Relaxed structures from a DFT study of these cases:
- an O vacancy with added N near the interface of amorphous HfO2 on amorphous In2O3
- an O vacancy near the interface of amorphous HfO2 on amorphous In2O3

They can include metastable forms and reference structures, such as a clean host or a free molecule. Learned potentials proposed many of the starting structures, and made any amorphous part.

A periodic cell (Hf40In52NO157, charge +2, net moment 1 μB), relaxed in HSE06:
250
Lattice="11 0 0 0 11 0 0 0 26.2338" pbc="T T T"
O 10.896 9.54 0.018
O 9.534 7.195 0.241
Hf 7.733 8.221 0.167
O 5.863 9.524 0.229
Hf 5.615 5.511 0.316
O 0.048 4.62 0.396
In 1.854 5.743 0.454
In 9.868 0.293 0.605
O 1.086 0.852 0.61
O 3.945 6.503 0.56
O 7.75 0.938 0.741
O 2.727 3.725 1.016
O 2.824 9.662 1.15
In 5.744 0.395 1.375
In 0.781 2.962 1.435
In 4.406 8.347 1.424
O 3.781 1.307 1.6
O 8.685 9.366 1.645
O 6.552 7.273 1.683
O 9.941 2.034 1.887
In 10.705 8.313 1.879
In 7.948 2.858 2.017
O 5.603 4.641 2.105
O 1.43 7.131 2.077
In 2.136 0.153 2.462
O 6.117 2.042 2.66
In 4.216 3.085 2.684
O 0.907 4.658 3.004
O 0.251 10.1 3.06
O 5.638 10.13 3.109
O 8.206 4.671 3.25
O 1.333 1.935 3.33
In 7.466 9.113 3.256
O 4.295 7.445 3.405
In 6.361 6.019 3.453
In 10.141 5.364 3.728
In 2.378 6.366 3.72
O 9.897 7.428 3.725
In 10.303 1.454 3.922
O 8.302 1.938 4.01
O 3.474 4.503 4.155
In 6.369 0.865 4.529
O 2.687 10.505 4.494
O 4.323 1.99 4.603
O 7.042 7.608 4.566
In 1.593 3.553 4.69
In 4.219 8.978 4.85
O 7.958 10.355 4.831
O 10.378 3.419 5.043
In 0.821 9.546 5.008
O 2.253 7.951 5.23
In 8.122 3.664 5.251
O 6.296 5.06 5.414
O 1.207 5.524 5.605
In 8.846 7.556 5.631
O 10.782 0.447 5.659
In 4.813 3.632 5.807
O 9.131 5.522 5.869
O 5.13 10.564 5.957
In 3.349 0.815 6.102
O 6.71 2.332 6.056
O 10.341 8.833 6.426
O 1.964 2.521 6.453
In 9.054 10.58 6.542
O 4.58 7.979 6.815
In 2.512 6.654 6.919
In 10.722 4.722 6.958
In 5.886 6.362 7.039
O 4.021 5.169 7.156
O 7.51 7.902 7.292
In 0.473 1.487 7.505
O 4.384 2.316 7.454
O 1.984 10.803 7.499
In 5.855 9.478 7.757
O 7.494 10.866 7.848
O 10.008 2.973 7.918
In 6.338 1.654 8.073
O 10.233 0.011 8.313
O 1.38 4.809 8.262
In 3.002 3.559 8.404
O 6.929 3.649 8.399
O 1.368 7.476 8.402
In 0.411 9.261 8.535
O 4.855 0.086 8.807
O 9.687 5.715 8.871
O 6.256 6.344 9.085
In 8.2 7.271 9.188
O 1.716 2.024 9.299
In 8.766 3.8 9.345
In 2.84 0.206 9.434
O 9.579 8.822 9.71
In 0.715 5.992 9.779
O 6.234 9.085 9.921
In 8.892 10.882 9.946
In 5.887 4.522 10.02
O 7.301 1.227 10.152
O 3.971 3.936 10.19
O 1.548 9.81 10.241
In 5.687 10.918 10.802
In 0.75 2.618 11.026
O 10.184 1.153 11.085
O 7.525 3.834 11.087
O 10.068 3.945 11.079
O 3.485 7.203 11.236
In 5.629 7.585 11.221
O 3.743 0.574 11.272
O 7.935 7.066 11.27
O 1.565 4.692 11.383
O 0.424 7.159 11.42
In 1.986 8.567 11.831
In 3.579 5.208 11.945
O 5.708 5.622 11.87
In 9.6 8.236 11.856
O 8.627 10.119 12.1
In 7.668 2.124 12.237
N 9.752 4.431 12.282
O 6.266 0.644 12.64
In 7.812 5.465 12.728
In 3.497 1.828 12.836
O 1.319 1.901 12.854
In 10.375 0.176 12.957
In 0.341 5.614 13.009
O 5.679 8.662 13.032
O 0.127 9.232 13.119
O 4.288 3.637 13.165
O 9.575 6.907 13.502
O 3.021 9.118 13.509
O 9.249 1.851 13.718
In 7.137 9.975 13.659
O 7.045 3.412 13.894
O 4.032 6.094 14.187
O 1.325 4.221 14.328
O 3.668 0.959 14.644
O 6.974 5.894 14.589
O 1.019 6.76 14.57
Hf 0.21 2.628 14.667
Hf 4.391 8.145 14.696
Hf 5.359 4.419 14.762
In 2.136 10.488 14.776
O 0.391 0.555 14.858
O 8.745 9.296 14.948
Hf 10.461 8.063 15.01
O 6.997 0.498 15.231
Hf 7.975 2.392 15.479
O 9.704 3.77 15.513
Hf 2.419 5.589 15.54
O 6.135 8.437 15.626
O 1.077 8.993 15.784
O 3.564 3.944 15.911
O 3.792 9.805 16.06
Hf 4.933 0.719 16.216
O 5.911 2.757 16.17
O 9.375 6.676 16.28
O 3.295 7.284 16.305
Hf 7.233 6.982 16.356
O 9.241 1.126 16.472
O 0.976 2.39 16.519
O 5.702 5.533 16.631
Hf 8.193 10.353 16.67
Hf 9.435 4.843 17.221
O 8.027 3.4 17.338
O 1.683 5.117 17.35
O 10.151 9.89 17.274
Hf 2.314 8.693 17.358
O 6.168 10.678 17.422
Hf 0.064 0.799 17.513
O 3.714 1.302 17.643
Hf 2.584 3.197 17.645
O 7.92 8.531 17.717
Hf 6.238 4.158 17.919
O 1.646 10.567 17.878
O 0.707 7.589 18.113
O 7.68 5.753 18.16
O 4.4 3.607 18.513
O 10.594 4.532 18.763
O 8.283 10.713 18.822
Hf 10.061 8.644 18.884
O 1.494 1.783 18.952
O 10.082 1.653 19.077
Hf 6.531 9.775 19.142
O 3.216 9.133 19.192
Hf 1.213 5.909 19.341
Hf 2.946 0.263 19.392
O 5.855 7.913 19.358
O 2.131 3.989 19.619
O 3.148 6.34 19.565
O 9.036 7.278 19.911
O 4.973 10.847 19.913
O 6.161 4.57 20.019
Hf 0.238 3.035 20.142
Hf 7.155 6.482 20.182
O 10.46 10.007 20.261
Hf 8.902 0.723 20.463
Hf 4.105 3.793 20.496
Hf 4.032 7.742 20.488
O 0.455 7.561 20.582
O 7.194 1.914 20.653
O 3.69 1.824 20.764
O 7.16 10.329 21.092
O 0.293 5.022 21.157
O 1.932 10.848 21.204
O 8.421 5.231 21.302
O 9.586 2.585 21.359
Hf 5.617 0.889 21.546
O 5.49 6.723 21.488
Hf 0.854 9.2 21.74
Hf 9.886 6.628 21.837
Hf 7.445 3.598 21.864
O 1.101 2.578 21.992
O 3.193 4.796 21.982
O 7.806 7.673 22.009
O 2.773 8.156 22.002
O 5.362 2.984 22.14
O 9.311 0.213 22.397
O 10.022 8.609 22.64
O 4.259 0.039 22.742
Hf 2.463 1.156 22.834
Hf 8.048 9.639 22.881
Hf 1.314 4.539 22.999
O 6.46 4.869 23.232
O 0.685 6.568 23.164
Hf 10.232 1.877 23.292
Hf 6.461 6.89 23.359
O 8.205 2.857 23.533
O 6.786 0.407 23.55
Hf 4.436 4.464 23.608
O 6.176 8.916 23.645
O 0.807 0.693 23.799
O 3.008 2.889 23.837
O 1.175 9.129 23.811
O 9.269 6.349 23.905
O 4.543 6.51 23.934
O 10.756 3.754 23.991
Hf 2.633 7.399 23.962
O 2.49 5.309 24.504
Hf 5.036 10.384 24.532
Hf 10.495 7.953 24.67
O 8.617 9.094 24.796
O 3.131 0.482 24.891
O 3.546 8.979 24.891
O 9.378 1.218 25.038
Hf 7.447 1.833 25.103
In 9.443 4.83 25.35
O 6.877 6.639 25.415
O 4.976 3.947 25.509
O 5.49 1.2 25.606
O 1.32 7.473 25.59
Hf 1.824 10.1 25.601
In 3.549 2.29 25.885
O 7.861 3.695 26.227

A periodic cell (Hf40In52NO157, charge +1), relaxed in HSE06:
250
Lattice="11 0 0 0 11 0 0 0 26.2338" pbc="T T T"
O 10.9 9.531 0.018
O 9.534 7.187 0.241
Hf 7.726 8.213 0.158
O 5.884 9.524 0.198
Hf 5.565 5.543 0.313
O 0.044 4.62 0.403
In 1.847 5.751 0.485
In 9.876 0.287 0.613
O 1.086 0.85 0.611
O 3.917 6.549 0.584
O 7.752 0.928 0.748
O 2.723 3.725 1.016
O 2.83 9.661 1.154
In 5.738 0.389 1.361
In 0.78 2.958 1.436
In 4.435 8.381 1.498
O 3.777 1.308 1.597
O 8.673 9.356 1.636
O 6.512 7.276 1.674
O 9.938 2.032 1.89
In 10.695 8.312 1.88
In 7.937 2.852 2.017
O 5.578 4.638 2.092
O 1.423 7.142 2.101
In 2.131 0.15 2.466
O 6.107 2.015 2.67
In 4.204 3.08 2.692
O 0.906 4.671 3.003
O 5.559 10.037 3.025
O 0.239 10.106 3.053
O 8.173 4.676 3.223
In 7.44 9.123 3.24
O 1.333 1.938 3.327
In 6.31 6.024 3.458
O 4.277 7.412 3.459
In 10.113 5.36 3.687
O 9.89 7.43 3.713
In 2.348 6.367 3.759
In 10.293 1.477 3.93
O 8.29 1.966 4.019
O 3.461 4.495 4.162
O 7.035 7.616 4.541
O 2.661 10.512 4.511
In 6.346 0.886 4.551
O 4.309 1.993 4.618
In 1.579 3.553 4.698
O 7.923 10.393 4.788
In 4.183 8.969 4.885
O 10.381 3.435 4.999
In 0.793 9.555 5.007
In 8.102 3.688 5.251
O 2.223 7.965 5.268
O 6.263 5.084 5.418
O 1.222 5.531 5.62
In 8.822 7.555 5.622
O 10.763 0.457 5.664
In 4.779 3.653 5.825
O 9.127 5.526 5.794
O 5.105 10.571 5.94
O 6.683 2.365 6.048
In 3.33 0.821 6.133
O 10.304 8.848 6.407
O 1.944 2.522 6.467
In 9.033 10.589 6.525
In 10.706 4.762 6.937
O 4.554 7.997 6.851
In 2.48 6.672 6.978
In 5.857 6.364 7.076
O 3.991 5.186 7.176
O 7.478 7.903 7.27
In 0.444 1.513 7.535
O 4.362 2.337 7.474
O 1.958 10.831 7.55
O 9.949 2.994 7.824
In 5.824 9.5 7.791
O 7.446 10.874 7.765
In 6.342 1.714 8.061
O 10.204 0.032 8.335
O 6.898 3.768 8.336
O 1.343 4.812 8.287
In 2.971 3.57 8.45
O 1.321 7.475 8.456
In 0.408 9.284 8.568
O 9.646 5.785 8.701
O 4.804 0.097 8.818
O 6.208 6.433 9.125
In 8.188 7.308 9.168
In 8.759 3.856 9.287
O 1.64 2.056 9.369
In 2.808 0.256 9.501
O 9.575 8.84 9.69
In 0.588 5.933 9.821
In 8.835 10.89 9.941
O 7.297 1.305 9.981
In 5.89 4.571 10.029
O 6.3 9.178 9.964
O 3.978 3.972 10.195
O 1.506 9.863 10.304
In 5.721 0.062 10.791
O 10.149 4.261 10.864
O 7.548 3.883 11.023
In 0.601 2.745 11.071
O 9.936 1.344 11.165
O 3.541 7.261 11.243
In 5.686 7.632 11.243
O 3.776 0.646 11.309
O 7.981 7.059 11.25
O 0.43 7.153 11.443
O 1.607 4.705 11.454
In 9.637 8.238 11.848
In 2 8.552 11.841
O 5.733 5.654 11.89
In 3.599 5.261 11.954
O 8.728 10.115 12.054
In 8.032 2.25 12.195
N 9.758 4.181 12.341
O 6.544 0.761 12.535
In 7.918 5.446 12.717
O 1.214 1.803 12.822
In 3.394 1.898 12.853
In 10.445 0.184 12.968
In 0.236 5.543 13.02
O 5.735 8.713 13.066
O 0.187 9.262 13.141
O 4.29 3.653 13.164
O 9.565 6.959 13.516
O 3.054 9.106 13.517
In 7.205 10.062 13.583
O 9.294 1.715 13.881
O 7.11 3.413 13.908
O 4.045 6.101 14.182
O 1.352 4.17 14.32
O 3.686 0.958 14.617
O 6.986 5.907 14.555
O 0.971 6.699 14.576
Hf 0.185 2.628 14.677
Hf 5.404 4.408 14.727
Hf 4.43 8.142 14.7
In 2.165 10.466 14.786
O 8.745 9.305 14.912
O 0.449 0.566 14.999
Hf 10.466 8.061 15.039
O 6.962 0.463 15.231
Hf 7.961 2.354 15.489
O 9.687 3.766 15.515
Hf 2.428 5.577 15.516
O 6.133 8.416 15.695
O 1.126 8.946 15.769
O 3.569 3.934 15.909
O 3.824 9.807 16.068
Hf 4.935 0.685 16.207
O 5.913 2.744 16.16
O 9.383 6.655 16.287
Hf 7.236 6.944 16.335
O 3.307 7.275 16.299
O 9.191 1.084 16.545
O 0.926 2.453 16.564
O 5.717 5.501 16.607
Hf 8.183 10.306 16.643
Hf 9.437 4.823 17.227
O 10.164 9.82 17.182
O 1.701 5.131 17.348
O 8.031 3.377 17.351
Hf 2.303 8.648 17.371
Hf 0.08 0.773 17.452
O 6.215 10.718 17.465
O 3.715 1.289 17.633
Hf 2.586 3.2 17.629
O 7.921 8.49 17.708
Hf 6.238 4.131 17.905
O 1.649 10.539 17.863
O 0.685 7.592 18.138
O 7.676 5.73 18.16
O 4.403 3.592 18.514
O 10.601 4.512 18.769
O 1.51 1.757 18.945
Hf 9.998 8.675 18.859
O 8.379 10.555 18.858
O 10.103 1.606 19.068
Hf 6.55 9.743 19.145
O 3.214 9.111 19.201
Hf 1.206 5.899 19.346
Hf 2.95 0.244 19.376
O 5.859 7.893 19.366
O 2.134 3.974 19.616
O 3.146 6.327 19.57
O 9.051 7.254 19.905
O 4.978 10.816 19.91
O 6.17 4.543 20.018
Hf 0.253 3.002 20.126
Hf 7.166 6.455 20.175
O 10.496 9.98 20.267
Hf 8.93 0.69 20.459
Hf 4.108 3.772 20.49
Hf 4.038 7.722 20.495
O 7.212 1.879 20.634
O 0.483 7.514 20.623
O 3.702 1.803 20.755
O 7.162 10.311 21.092
O 0.297 4.992 21.168
O 1.951 10.824 21.207
O 9.6 2.559 21.35
O 8.427 5.209 21.3
Hf 5.622 0.866 21.53
O 5.499 6.694 21.493
Hf 0.865 9.172 21.736
Hf 7.454 3.569 21.847
Hf 9.899 6.607 21.834
O 1.11 2.553 21.99
O 3.202 4.776 21.984
O 7.814 7.656 22
O 2.792 8.128 22.02
O 5.376 2.957 22.13
O 9.324 0.189 22.391
O 10.03 8.587 22.64
O 4.273 0.027 22.741
Hf 2.471 1.133 22.829
Hf 8.052 9.618 22.878
Hf 1.321 4.518 23.002
O 6.472 4.839 23.227
O 0.679 6.538 23.191
Hf 10.243 1.855 23.286
Hf 6.484 6.859 23.356
O 8.213 2.825 23.518
O 6.802 0.375 23.556
Hf 4.447 4.444 23.607
O 6.18 8.887 23.636
O 0.818 0.672 23.8
O 3.017 2.872 23.834
O 1.179 9.105 23.814
O 9.255 6.332 23.903
O 10.764 3.728 23.997
O 4.566 6.484 23.961
Hf 2.643 7.378 23.977
O 2.5 5.292 24.508
Hf 5.049 10.364 24.531
Hf 10.499 7.934 24.67
O 8.621 9.074 24.791
O 3.14 0.468 24.894
O 3.55 8.969 24.884
O 9.388 1.189 25.034
Hf 7.461 1.812 25.099
In 9.445 4.814 25.345
O 6.882 6.616 25.421
O 4.968 3.95 25.517
O 5.496 1.199 25.597
O 1.324 7.464 25.599
Hf 1.833 10.084 25.6
In 3.549 2.284 25.883
O 7.888 3.654 26.213

A periodic cell (Hf40In52NO157, net moment 1 μB), relaxed in HSE06:
250
Lattice="11 0 0 0 11 0 0 0 26.2338" pbc="T T T"
O 10.891 9.518 0.042
Hf 7.723 8.188 0.218
O 5.841 9.507 0.246
Hf 5.529 5.564 0.328
O 9.522 7.174 0.266
O 0.04 4.584 0.406
In 9.869 0.273 0.609
O 1.085 0.852 0.589
In 1.808 5.747 0.601
O 3.871 6.547 0.602
O 7.766 0.885 0.738
O 2.743 3.714 1.001
O 2.82 9.691 1.132
In 5.758 0.387 1.376
In 0.798 2.932 1.435
In 4.38 8.37 1.52
O 3.804 1.312 1.606
O 6.497 7.253 1.687
O 8.672 9.32 1.699
O 9.943 1.988 1.9
In 10.708 8.336 1.936
In 7.978 2.874 2.024
O 5.605 4.656 2.087
O 1.465 7.221 2.144
In 2.151 0.154 2.466
O 6.141 2.056 2.627
In 4.228 3.119 2.681
O 1.024 4.721 2.916
O 8.342 4.754 2.921
O 0.254 10.139 3.09
O 5.664 10.169 3.138
O 1.381 1.939 3.299
In 7.464 9.13 3.337
In 6.627 5.9 3.417
O 4.23 7.599 3.48
In 10.193 5.312 3.64
In 2.4 6.456 3.824
O 10.018 7.415 3.769
In 10.312 1.443 3.92
O 8.288 2.047 4.08
O 3.521 4.541 4.164
In 6.361 0.94 4.503
O 7.174 7.536 4.548
O 2.691 10.527 4.505
O 4.343 2.044 4.6
In 1.637 3.593 4.652
O 10.494 3.406 4.823
O 7.96 10.46 4.826
In 4.252 9.043 5.005
In 0.836 9.563 5.051
O 6.446 4.916 5.339
O 2.284 8.021 5.387
In 8.325 3.52 5.569
O 1.31 5.562 5.59
O 10.733 0.432 5.663
O 9.242 5.43 5.686
In 8.975 7.456 5.675
In 4.841 3.647 5.82
O 5.106 10.778 6.008
In 3.234 0.871 6.078
O 6.726 2.301 6.224
O 1.887 2.522 6.428
O 10.377 8.843 6.457
In 9.02 10.498 6.577
O 4.71 7.933 6.808
In 10.81 4.831 6.98
In 6.06 6.236 7.019
In 2.618 6.664 7.046
O 4.195 5.154 7.175
O 7.604 7.668 7.277
O 9.673 3.001 7.402
In 0.37 1.509 7.486
O 4.314 2.263 7.504
O 1.875 10.843 7.529
In 6.043 1.043 7.723
O 7.404 10.405 7.865
O 1.588 4.912 8.168
O 10.171 6.35 8.278
In 5.851 9.006 8.281
O 10.103 0.069 8.356
O 7.323 4.915 8.367
In 3.041 3.539 8.53
O 1.68 7.614 8.611
In 0.351 9.191 8.573
O 4.671 10.782 8.887
In 8.383 6.948 9.081
In 8.569 3.331 9.202
O 1.567 2.097 9.319
O 5.915 7.053 9.258
In 2.676 0.247 9.489
O 7.213 1.492 9.485
In 0.694 5.943 9.736
O 9.538 8.795 9.658
O 10.316 4.208 9.94
In 8.585 10.759 9.893
In 6.002 4.948 10.02
O 4.126 4.2 10.141
O 6.513 9.541 10.361
O 1.377 9.922 10.376
In 5.636 0.433 10.746
O 7.507 3.842 10.929
In 0.388 2.844 10.989
O 9.709 1.421 11.08
O 8.069 6.945 11.142
O 3.696 0.962 11.206
In 5.722 7.801 11.337
O 0.439 7.127 11.424
O 3.581 7.335 11.351
O 1.604 4.698 11.454
In 9.65 8.236 11.76
In 1.967 8.562 11.845
In 3.628 5.32 11.947
O 5.807 5.777 11.955
O 8.767 10.11 12.04
In 8.105 2.437 12.311
O 6.667 0.904 12.415
O 1.04 1.834 12.737
N 9.618 4.155 12.694
In 7.908 5.556 12.798
In 10.432 0.217 12.868
In 3.188 2.031 12.882
In 0.213 5.534 12.959
O 0.178 9.289 13.144
O 4.253 3.704 13.161
O 5.777 8.746 13.209
O 9.519 7.014 13.47
O 3.049 9.127 13.515
In 7.225 10.177 13.501
O 9.263 1.663 13.941
O 7.037 3.424 14.001
O 4.014 6.114 14.216
O 1.327 4.138 14.299
O 3.631 0.984 14.57
O 6.929 5.94 14.615
O 0.897 6.67 14.563
Hf 0.108 2.636 14.686
Hf 4.404 8.153 14.742
Hf 5.349 4.418 14.769
In 2.113 10.455 14.766
O 8.678 9.303 14.908
O 0.439 0.596 15.005
Hf 10.408 8.073 15.016
O 6.899 0.463 15.203
Hf 7.9 2.347 15.545
Hf 2.369 5.578 15.511
O 9.625 3.749 15.563
O 6.031 8.39 15.848
O 1.076 8.935 15.765
O 3.522 3.933 15.914
O 3.763 9.826 16.067
Hf 4.871 0.683 16.193
O 5.862 2.72 16.222
O 9.339 6.655 16.289
O 3.235 7.276 16.31
Hf 7.178 6.935 16.395
O 9.129 1.067 16.574
O 0.863 2.474 16.585
Hf 8.132 10.29 16.629
O 5.664 5.476 16.656
O 10.118 9.815 17.168
Hf 9.392 4.83 17.255
O 1.658 5.134 17.349
Hf 0.04 0.772 17.445
O 7.992 3.37 17.4
Hf 2.236 8.643 17.385
O 6.175 10.737 17.461
O 3.656 1.277 17.622
Hf 2.537 3.201 17.638
O 7.901 8.491 17.735
Hf 6.196 4.111 17.947
O 1.589 10.529 17.889
O 7.637 5.726 18.194
O 0.631 7.594 18.162
O 4.361 3.559 18.537
O 10.566 4.511 18.784
Hf 9.932 8.683 18.855
O 8.345 10.549 18.862
O 1.484 1.757 18.954
O 10.078 1.593 19.073
Hf 6.51 9.748 19.143
O 3.189 9.112 19.199
Hf 2.914 0.236 19.385
Hf 1.169 5.899 19.365
O 5.833 7.893 19.38
O 2.101 3.977 19.623
O 3.104 6.344 19.573
O 9.023 7.25 19.924
O 4.95 10.821 19.92
O 6.124 4.538 20.049
Hf 0.225 2.994 20.133
Hf 7.133 6.457 20.211
O 10.452 9.962 20.281
Hf 8.909 0.671 20.465
Hf 4.077 3.74 20.513
Hf 4.004 7.726 20.51
O 7.189 1.862 20.637
O 0.465 7.495 20.657
O 3.652 1.781 20.793
O 7.138 10.286 21.097
O 0.27 4.978 21.179
O 1.919 10.802 21.21
O 8.407 5.191 21.302
O 9.581 2.538 21.351
O 5.467 6.713 21.516
Hf 5.615 0.84 21.559
Hf 0.834 9.156 21.759
Hf 7.428 3.553 21.853
Hf 9.876 6.591 21.854
O 1.089 2.538 21.994
O 3.186 4.769 21.983
O 7.794 7.635 22.024
O 2.763 8.116 22.043
O 5.357 2.928 22.144
O 9.303 0.171 22.399
O 10.004 8.571 22.664
O 4.251 10.99 22.746
Hf 2.469 1.123 22.824
Hf 8.032 9.603 22.899
Hf 1.305 4.505 23.014
O 6.447 4.834 23.216
O 0.654 6.515 23.206
Hf 10.234 1.837 23.283
Hf 6.464 6.852 23.389
O 6.775 0.358 23.54
O 8.197 2.794 23.505
Hf 4.423 4.44 23.623
O 6.157 8.877 23.653
O 0.813 0.642 23.795
O 3.007 2.858 23.833
O 1.148 9.075 23.844
O 9.234 6.311 23.921
O 10.746 3.707 23.999
O 4.552 6.478 23.999
Hf 2.611 7.353 24.012
O 2.496 5.27 24.497
Hf 5.028 10.346 24.55
Hf 10.475 7.91 24.702
O 8.588 9.055 24.818
O 3.139 0.473 24.89
O 3.518 8.964 24.893
O 9.388 1.163 25.022
Hf 7.462 1.798 25.108
In 9.441 4.794 25.36
O 6.871 6.609 25.44
O 4.976 3.949 25.521
O 5.502 1.179 25.598
O 1.286 7.4 25.622
Hf 1.81 10.109 25.591
In 3.567 2.277 25.889
O 7.908 3.598 26.18

A periodic cell (Hf40In52NO157, net moment 1 μB), relaxed in HSE06:
250
Lattice="11 0 0 0 11 0 0 0 26.2338" pbc="T T T"
O 10.887 9.518 0.042
Hf 7.719 8.187 0.228
O 5.84 9.506 0.245
Hf 5.526 5.567 0.341
O 9.521 7.174 0.271
O 0.044 4.58 0.397
In 9.866 0.272 0.623
O 1.076 0.855 0.593
In 1.808 5.746 0.608
O 3.869 6.551 0.604
O 7.763 0.88 0.742
O 2.739 3.716 1.007
O 2.818 9.695 1.132
In 5.753 0.386 1.379
In 0.79 2.935 1.444
In 4.377 8.374 1.533
O 3.799 1.314 1.609
O 6.487 7.254 1.691
O 8.667 9.315 1.707
O 9.929 1.993 1.912
In 10.704 8.327 1.943
In 7.969 2.89 2.036
O 5.603 4.657 2.098
O 1.468 7.219 2.146
In 2.141 0.157 2.468
O 6.137 2.055 2.627
In 4.22 3.123 2.685
O 1.005 4.716 2.92
O 8.344 4.787 2.88
O 0.253 10.128 3.079
O 5.65 10.166 3.135
O 1.368 1.942 3.306
In 7.456 9.14 3.346
In 6.63 5.904 3.428
O 4.225 7.603 3.49
In 10.178 5.308 3.657
In 2.391 6.463 3.834
O 10.031 7.414 3.789
In 10.293 1.474 3.937
O 8.273 2.093 4.104
O 3.512 4.549 4.166
In 6.346 0.958 4.51
O 2.677 10.532 4.506
O 4.329 2.053 4.601
O 7.185 7.542 4.553
In 1.631 3.601 4.657
O 7.945 10.489 4.818
O 10.49 3.418 4.855
In 4.241 9.049 5.014
In 0.822 9.566 5.044
O 6.441 4.922 5.35
O 2.277 8.032 5.393
In 8.31 3.52 5.642
O 1.31 5.571 5.595
O 10.716 0.438 5.657
O 9.226 5.427 5.698
In 8.98 7.454 5.695
In 4.828 3.656 5.825
O 5.087 10.789 6.009
In 3.207 0.878 6.078
O 6.694 2.305 6.237
O 1.864 2.527 6.43
O 10.368 8.858 6.453
In 9.002 10.502 6.571
O 4.711 7.935 6.81
In 10.807 4.841 6.992
In 6.066 6.238 7.035
In 2.628 6.676 7.049
O 4.2 5.159 7.186
O 7.603 7.677 7.291
In 0.349 1.515 7.489
O 4.274 2.261 7.502
O 9.673 3.017 7.45
O 1.852 10.856 7.535
In 5.992 1.044 7.73
O 7.391 10.428 7.872
O 1.594 4.928 8.169
O 10.2 6.419 8.234
O 10.087 0.062 8.343
In 5.851 9.009 8.295
O 7.362 4.915 8.395
In 3.026 3.541 8.545
O 1.703 7.644 8.615
In 0.328 9.189 8.569
O 4.631 10.75 8.903
In 8.4 6.92 9.083
O 1.536 2.112 9.33
In 8.62 3.271 9.316
O 5.91 7.059 9.262
In 2.642 0.25 9.498
O 7.064 1.52 9.499
In 0.713 5.987 9.724
O 9.52 8.811 9.662
In 8.553 10.804 9.868
O 10.32 4.343 9.985
In 6.009 4.941 10.012
O 4.134 4.195 10.141
O 6.534 9.57 10.385
O 1.349 9.923 10.39
In 5.594 0.446 10.753
O 9.501 1.687 10.765
In 0.344 2.885 10.981
O 7.511 3.91 10.993
O 8.064 6.979 11.147
O 3.652 0.969 11.225
In 5.744 7.805 11.333
O 0.451 7.142 11.424
O 3.596 7.344 11.353
O 1.63 4.698 11.47
In 9.659 8.266 11.745
In 1.99 8.567 11.839
In 3.645 5.322 11.943
O 5.802 5.785 11.953
O 8.87 10.219 12.031
In 8.084 2.43 12.309
O 6.655 0.896 12.42
O 0.953 1.795 12.706
N 9.649 4.141 12.728
In 7.919 5.546 12.771
In 3.13 2.051 12.892
In 0.227 5.541 12.936
In 10.467 0.132 13.092
O 4.253 3.693 13.163
O 5.808 8.751 13.208
O 0.203 9.212 13.184
O 9.52 7.022 13.452
O 3.069 9.122 13.522
In 7.249 10.191 13.477
O 9.265 1.658 13.923
O 7.039 3.404 14.009
O 4.032 6.111 14.222
O 1.364 4.108 14.284
O 3.619 1.002 14.577
O 6.942 5.923 14.607
O 0.896 6.632 14.577
Hf 0.105 2.662 14.683
Hf 4.432 8.149 14.736
Hf 5.357 4.409 14.762
In 2.16 10.444 14.804
O 8.742 9.361 14.87
O 0.466 0.592 15.012
Hf 10.428 8.045 15.006
O 6.911 0.459 15.202
Hf 2.39 5.571 15.514
Hf 7.899 2.341 15.552
O 9.625 3.749 15.566
O 6.071 8.39 15.832
O 1.09 8.924 15.768
O 3.535 3.926 15.918
O 3.804 9.82 16.069
Hf 4.886 0.688 16.193
O 5.87 2.711 16.23
O 9.338 6.642 16.281
O 3.249 7.277 16.308
Hf 7.186 6.915 16.391
O 9.146 1.062 16.564
O 0.865 2.47 16.581
Hf 8.147 10.283 16.623
O 5.672 5.467 16.654
O 10.132 9.82 17.179
Hf 9.393 4.825 17.263
O 1.67 5.13 17.35
O 7.998 3.361 17.406
Hf 2.238 8.624 17.396
Hf 0.049 0.771 17.459
O 6.191 10.741 17.459
O 3.668 1.274 17.624
Hf 2.543 3.195 17.639
O 7.918 8.485 17.721
O 1.611 10.527 17.871
Hf 6.2 4.105 17.952
O 7.643 5.718 18.198
O 0.632 7.586 18.163
O 4.365 3.558 18.539
O 10.573 4.507 18.784
Hf 9.934 8.682 18.86
O 8.354 10.54 18.864
O 1.487 1.749 18.953
O 10.08 1.591 19.076
Hf 6.516 9.746 19.14
O 3.191 9.109 19.202
Hf 2.923 0.23 19.386
Hf 1.173 5.893 19.371
O 5.84 7.891 19.376
O 2.106 3.971 19.624
O 3.105 6.349 19.569
O 9.019 7.254 19.928
O 4.957 10.813 19.921
Hf 0.229 2.99 20.139
O 6.127 4.534 20.052
Hf 7.134 6.454 20.22
O 10.46 9.963 20.283
Hf 8.911 0.667 20.47
Hf 4.082 3.732 20.518
Hf 4.009 7.725 20.514
O 7.191 1.858 20.639
O 0.463 7.493 20.657
O 3.658 1.774 20.791
O 7.145 10.281 21.096
O 0.274 4.973 21.179
O 1.924 10.798 21.21
O 8.412 5.186 21.303
O 9.585 2.533 21.354
O 5.469 6.713 21.517
Hf 5.62 0.833 21.566
Hf 0.837 9.153 21.763
Hf 7.43 3.549 21.858
Hf 9.877 6.588 21.859
O 1.094 2.534 21.994
O 3.19 4.765 21.983
O 7.795 7.627 22.03
O 2.764 8.112 22.044
O 5.36 2.921 22.147
O 9.303 0.167 22.402
O 10.004 8.569 22.666
O 4.25 10.987 22.748
Hf 2.47 1.119 22.827
Hf 8.031 9.599 22.903
Hf 1.308 4.501 23.017
O 6.447 4.833 23.215
O 0.655 6.511 23.204
Hf 10.233 1.832 23.29
Hf 6.464 6.85 23.398
O 6.773 0.354 23.539
O 8.197 2.788 23.508
Hf 4.423 4.439 23.629
O 6.153 8.876 23.649
O 0.814 0.638 23.795
O 3.007 2.857 23.835
O 1.147 9.071 23.846
O 9.235 6.309 23.926
O 10.745 3.704 23.996
O 4.551 6.478 23.997
Hf 2.609 7.351 24.016
O 2.498 5.268 24.497
Hf 5.026 10.342 24.555
Hf 10.472 7.91 24.708
O 8.582 9.049 24.821
O 3.136 0.473 24.893
O 3.515 8.964 24.894
O 9.39 1.16 25.028
Hf 7.463 1.795 25.116
In 9.439 4.791 25.364
O 6.87 6.606 25.446
O 4.973 3.952 25.527
O 5.5 1.179 25.599
O 1.283 7.395 25.623
Hf 1.807 10.109 25.596
In 3.565 2.278 25.894
O 7.907 3.593 26.181
